Relaxed structures: Fm-3m Ba2MgWO6(100) on Fm-3m CaS(100)

1 cell of Ba2MgWO6(100) on 2 of CaS(100), with [01-1] along [001]; the film is strained by −0.5% and −0.5% in the plane and +0.6% along its normal. The learned potential PET-MAD placed the film on the substrate, for up to three pairs of terminations. DFT then relaxed up to 6 Å on each side of the interface, with the rest of the substrate held and the rest of the film rigid, and the same atoms of each slab alone.

The interface (10 Ba, 14 Ca, 5 Mg, 30 O, 14 S and 5 W atoms), relaxed in r2SCAN+rVV10:
78
Lattice="4.0193 4.0193 0 -4.0193 4.0193 0 0 0 51.2" pbc="T T F"
S -2.006 2.008 6.729
S -2.006 6.027 6.729
Ca -4.016 4.017 6.81
Ca 0.003 4.017 6.81
Ca -2.007 2.009 9.569
S -4.019 4.019 9.603
S 0 4.019 9.603
Ca -2.007 6.028 9.569
Ca 0 0 12.426
S -2.01 2.01 12.426
S 2.01 2.01 12.426
Ca 0 4.019 12.426
S 0 0 15.268
Ca -2.01 2.01 15.268
Ca 2.01 2.01 15.268
S 0 4.019 15.268
Ca 0 0 18.11
S -2.01 2.01 18.11
S 2.01 2.01 18.11
Ca 0 4.019 18.11
Ca -2.008 2.011 20.884
Ca 2.011 2.011 20.918
S 0.002 0.002 20.989
S 0.002 4.021 20.99
S -2.006 6.032 23.639
S -2.007 2.013 23.652
Ca 0.002 0.004 24.024
Ca 0.004 4.022 24.004
O -0.099 1.945 26.092
W -2.005 2.013 26.134
O -1.939 3.919 26.093
O 1.949 4.126 26.093
Mg -2.005 6.032 26.097
O 0.108 6.1 26.094
O -2.004 2.013 28.045
Ba -4.014 4.023 28.109
Ba 0.005 4.023 28.108
O 2.014 2.013 28.217
Mg -2.005 2.013 30.163
O 0.091 2.015 30.152
O 2.017 3.938 30.152
O -2.006 4.109 30.152
W -2.005 6.033 30.151
O -0.08 6.031 30.151
O 2.016 2.015 32.084
Ba -4.014 4.022 32.181
Ba 0.005 4.023 32.181
O -2.004 2.015 32.277
W -2.004 2.014 34.211
O -0.079 2.058 34.211
O -2.049 3.939 34.212
O 2.059 4.109 34.212
Mg -2.004 6.033 34.212
O 0.09 5.989 34.211
O -2.004 2.015 36.146
Ba -4.014 4.023 36.243
Ba 0.005 4.022 36.243
O 2.015 2.015 36.339
Mg -2.004 2.014 38.274
O 0.089 1.97 38.274
O 1.97 3.939 38.275
O -1.961 4.109 38.275
W -2.004 6.033 38.273
O -0.079 6.078 38.273
O -2.003 6.031 40.196
Ba -4.014 4.023 40.296
Ba 0.007 4.024 40.296
O -2.002 2.015 40.397
W -2.003 2.014 42.33
O -0.083 2.031 42.339
O -2.023 3.932 42.34
O 2.033 4.113 42.336
O 0.096 6.011 42.336
Mg -2.004 6.033 42.435
O -2.006 2.012 44.264
Ba -4.013 4.021 44.3
Ba 0.011 4.024 44.301
O 2.015 2.014 44.483

The strained slab of Fm-3m Ba2MgWO6(100) alone (10 Ba, 5 Mg, 30 O and 5 W atoms), relaxed in r2SCAN+rVV10:
50
Lattice="4.0193 4.0193 0 -4.0193 4.0193 0 0 0 32" pbc="T T F"
O -0.12 2.015 6.808
O -2.001 3.895 6.808
O 2.019 4.154 6.809
Mg -2 6.035 6.821
O 0.139 6.035 6.809
W -2 2.015 6.989
O -2 2.016 8.816
Ba -4.01 4.025 8.778
Ba 0.009 4.025 8.778
O -2.001 6.034 8.92
Mg -2.001 2.016 10.918
O 0.094 2.013 10.863
O 2.016 3.94 10.862
O -1.999 4.111 10.863
W -2.001 6.035 10.859
O -0.077 6.037 10.862
O -2.001 6.037 12.795
Ba -4.011 4.024 12.891
Ba 0.008 4.025 12.891
O -2.001 2.017 12.987
W -2.001 2.016 14.921
O -0.076 2.061 14.921
O -2.046 3.942 14.923
O 2.061 4.111 14.923
Mg -2.001 6.035 14.922
O 0.092 5.991 14.922
O -2.001 2.017 16.857
Ba -4.011 4.025 16.953
Ba 0.008 4.024 16.953
O -2.001 6.036 17.049
Mg -2.001 2.016 18.984
O 0.092 1.972 18.984
O 1.973 3.941 18.985
O -1.958 4.111 18.985
W -2.001 6.035 18.984
O -0.076 6.08 18.983
O -2 6.033 20.907
Ba -4.011 4.026 21.006
Ba 0.01 4.027 21.006
O -1.999 2.017 21.107
W -2 2.017 23.04
O -0.08 2.034 23.049
O 2.036 4.115 23.046
O 0.098 6.014 23.047
O -2.02 3.935 23.05
Mg -2.001 6.035 23.145
O -2.003 2.014 24.974
Ba -4.011 4.024 25.01
Ba 0.014 4.027 25.012
O -2.002 6.036 25.194

The interface (10 Ba, 14 Ca, 5 Mg, 30 O, 14 S and 5 W atoms), relaxed in r2SCAN+rVV10:
78
Lattice="4.0193 4.0193 0 -4.0193 4.0193 0 0 0 51.2" pbc="T T F"
S -2.006 2.008 6.524
S -2.006 6.027 6.524
Ca -4.016 4.017 6.605
Ca 0.003 4.017 6.605
Ca -2.007 2.009 9.364
S -4.019 4.019 9.399
S 0 4.019 9.399
Ca -2.007 6.028 9.364
Ca 0 0 12.221
S -2.01 2.01 12.221
S 2.01 2.01 12.221
Ca 0 4.019 12.221
S 0 0 15.063
Ca -2.01 2.01 15.063
Ca 2.01 2.01 15.063
S 0 4.019 15.063
Ca 0 0 17.905
S -2.01 2.01 17.905
S 2.01 2.01 17.905
Ca 0 4.019 17.905
Ca -2.009 2.01 20.724
Ca 2.01 2.01 20.724
S 0.001 4.019 20.741
S 0.001 0 20.766
S -2.009 2.01 23.532
Ca 0.001 4.019 23.507
S -2.008 6.029 23.532
Ca -4.018 4.019 23.844
O -4.018 4.02 26.194
O 0.002 4.019 26.524
Ba -2.008 2.01 26.552
Ba -2.008 6.029 26.552
Mg -4.018 4.019 28.361
O 0.004 2.096 28.476
O -1.922 4.017 28.475
W 0.002 4.02 28.472
O 1.925 4.022 28.475
O -0.001 5.943 28.475
O 0.002 4.02 30.401
Ba -2.008 2.01 30.516
Ba -2.008 6.029 30.516
O -4.018 4.019 30.605
O -0.043 1.925 32.533
W -4.017 4.019 32.532
Mg 0.002 4.019 32.532
O 2.095 3.975 32.532
O -2.092 4.064 32.532
O 0.045 6.114 32.533
O -4.017 4.02 34.467
Ba -2.008 2.009 34.564
Ba -2.008 6.028 34.564
O 0.002 4.02 34.66
O 0.045 2.095 36.596
Mg -4.017 4.019 36.595
O -1.924 3.975 36.594
W 0.002 4.019 36.594
O 1.927 4.064 36.594
O -0.043 5.945 36.596
O 0.002 4.02 38.529
Ba -2.008 2.008 38.626
Ba -2.008 6.028 38.626
O 0.002 0.001 38.722
Mg 0.001 4.019 40.602
O -0.007 1.923 40.653
W -4.018 4.019 40.658
O -2.094 4.026 40.652
O 2.097 4.01 40.652
O 0.009 6.115 40.651
O 0.001 8.037 42.595
Ba -2.006 2.009 42.738
O 0.004 4.018 42.698
Ba -2.005 6.027 42.74
W 0.004 4.018 44.53
O 0.003 2.137 44.705
Mg -4.014 4.019 44.693
O -1.877 4.018 44.705
O 1.883 4.019 44.709
O 0.002 5.898 44.709

The strained slab of Fm-3m Ba2MgWO6(100) alone (10 Ba, 5 Mg, 30 O and 5 W atoms), relaxed in r2SCAN+rVV10:
50
Lattice="4.0193 4.0193 0 -4.0193 4.0193 0 0 0 32" pbc="T T F"
O 0.004 8.029 6.808
Ba -2.013 2.016 6.987
Ba 2.013 2.015 6.987
O 0.002 4.021 7.02
Mg 0.001 0.002 8.854
O 0.005 2.1 8.952
O -1.919 4.018 8.954
W 0.002 4.02 8.957
O 1.922 4.024 8.953
O -0.001 5.941 8.955
O 0.002 4.02 10.892
Ba -2.006 2.01 11.001
Ba -2.008 6.03 11.001
O 0.002 0.002 11.091
O -0.043 1.926 13.019
W -4.017 4.02 13.018
Mg 0.002 4.02 13.019
O 2.096 3.976 13.018
O -2.092 4.065 13.018
O 0.046 6.115 13.019
O 0.003 0.002 14.953
Ba -2.008 2.01 15.05
Ba -2.008 6.029 15.05
O 0.002 4.021 15.146
O 0.046 2.096 17.081
Mg -4.017 4.02 17.081
O -1.923 3.976 17.081
W 0.002 4.02 17.08
O 1.927 4.065 17.08
O -0.043 5.946 17.081
O 0.003 4.021 19.015
Ba -2.008 2.009 19.112
Ba -2.008 6.029 19.112
O 0.002 0.002 19.208
W 0.002 0.001 21.145
O -0.007 1.924 21.139
O -2.094 4.027 21.138
Mg 0.002 4.02 21.088
O 2.098 4.011 21.138
O 0.009 6.116 21.137
O -4.018 4.019 23.081
Ba -2.006 2.01 23.224
O 0.005 4.019 23.184
Ba -2.004 6.029 23.226
W 0.004 4.019 25.016
O 0.004 2.138 25.191
Mg -4.014 4.02 25.179
O -1.877 4.019 25.191
O 1.884 4.02 25.195
O 0.003 5.899 25.195

The interface (10 Ba, 14 Ca, 5 Mg, 30 O, 14 S and 5 W atoms), relaxed in r2SCAN+rVV10:
78
Lattice="4.0193 4.0193 0 -4.0193 4.0193 0 0 0 53.76" pbc="T T F"
S -2.006 2.008 6.884
S -2.006 6.027 6.884
Ca -4.016 4.017 6.966
Ca 0.003 4.017 6.966
Ca -2.007 2.009 9.725
Ca -2.007 6.028 9.725
S -4.019 4.019 9.759
S 0 4.019 9.759
Ca 0 0 12.582
S -2.01 2.01 12.582
S 2.01 2.01 12.582
Ca 0 4.019 12.582
S 0 0 15.424
Ca -2.01 2.01 15.424
Ca 2.01 2.01 15.424
S 0 4.019 15.424
Ca 0 0 18.266
S -2.01 2.01 18.266
S 2.01 2.01 18.266
Ca 0 4.019 18.266
S 0 0.001 21.146
Ca -2.009 2.01 21.065
Ca 2.01 2.01 21.142
S 0 4.02 21.056
Ca 0.001 4.021 23.728
S -2.009 2.01 23.877
S 2.01 2.01 24.038
Ca 0.001 0.001 24.273
O -4.008 4.028 26.695
Ba -1.997 2.022 26.915
O -0.023 1.959 28.649
W -4.006 4.032 28.583
O -2.058 3.997 28.648
O 2.087 4.066 28.65
O 0.053 6.104 28.652
Mg 0.014 4.031 28.871
O -4.005 4.032 30.554
Ba -1.995 6.04 30.634
Ba -1.996 2.022 30.735
O 0.014 4.03 30.833
O 0.058 2.106 32.757
Mg -4.005 4.031 32.757
O -1.911 3.986 32.756
W 0.014 4.03 32.756
O 1.94 4.075 32.756
O -0.031 5.956 32.757
O 0.015 4.032 34.691
Ba -1.996 2.02 34.788
Ba -1.996 6.039 34.787
O -4.005 4.032 34.884
O -0.031 1.937 36.819
W -4.005 4.03 36.818
Mg 0.014 4.031 36.819
O 2.108 3.986 36.818
O -2.08 4.075 36.818
O 0.058 6.125 36.819
Ba -1.996 2.02 38.85
O -4.005 4.032 38.753
Ba -1.996 6.039 38.85
O 0.014 4.032 38.946
O 0.058 2.106 40.881
Mg -4.005 4.031 40.881
O -1.911 3.986 40.88
W 0.014 4.03 40.88
O 1.94 4.075 40.88
O -0.031 5.956 40.881
O 0.015 4.029 42.798
Ba -1.996 2.022 42.908
Ba -1.997 6.039 42.991
O -4.004 4.03 43.072
Mg 0.015 4.031 44.764
O -0.041 1.968 44.996
O -2.046 3.982 44.996
O 2.075 4.076 45.001
O 0.069 6.091 44.998
W -4.006 4.031 45.064
Ba -1.994 2.026 46.763
O -4 4.034 46.892

The strained slab of Fm-3m Ba2MgWO6(100) alone (10 Ba, 5 Mg, 30 O and 5 W atoms), relaxed in r2SCAN+rVV10:
50
Lattice="4.0193 4.0193 0 -4.0193 4.0193 0 0 0 33.6" pbc="T T F"
O -4.002 4.031 6.716
Ba -1.997 2.024 6.858
W -4.006 4.031 8.55
O -0.04 1.969 8.611
O -2.048 3.981 8.611
O 2.076 4.08 8.608
O 0.068 6.092 8.61
Mg 0.014 4.031 8.856
O -4.006 4.031 10.538
Ba -1.995 6.04 10.62
Ba -1.996 2.022 10.715
O 0.014 4.031 10.813
O 0.057 2.106 12.738
Mg -4.005 4.03 12.738
O -1.912 3.986 12.737
W 0.014 4.03 12.737
O 1.939 4.075 12.737
O -0.031 5.956 12.738
O 0.014 4.032 14.672
Ba -1.996 2.02 14.769
Ba -1.996 6.039 14.769
O -4.005 4.032 14.865
O -0.031 1.937 16.8
W -4.005 4.03 16.799
Mg 0.014 4.03 16.8
O 2.107 3.986 16.799
O -2.08 4.075 16.799
O 0.057 6.125 16.8
O -4.005 4.032 18.735
Ba -1.996 2.02 18.831
Ba -1.996 6.039 18.831
O 0.014 4.032 18.927
O 0.057 2.106 20.863
Mg -4.005 4.03 20.862
O -1.912 3.986 20.862
W 0.014 4.03 20.861
O 1.939 4.075 20.861
O -0.031 5.956 20.863
O 0.014 4.029 22.779
Ba -1.997 2.022 22.889
Ba -1.997 6.039 22.973
O -4.005 4.03 23.053
Mg 0.014 4.031 24.745
W 0.012 0.012 25.045
O -0.042 1.968 24.977
O -2.046 3.982 24.977
O 2.075 4.076 24.982
O 0.068 6.091 24.979
Ba -1.995 2.026 26.744
O -4 4.034 26.873
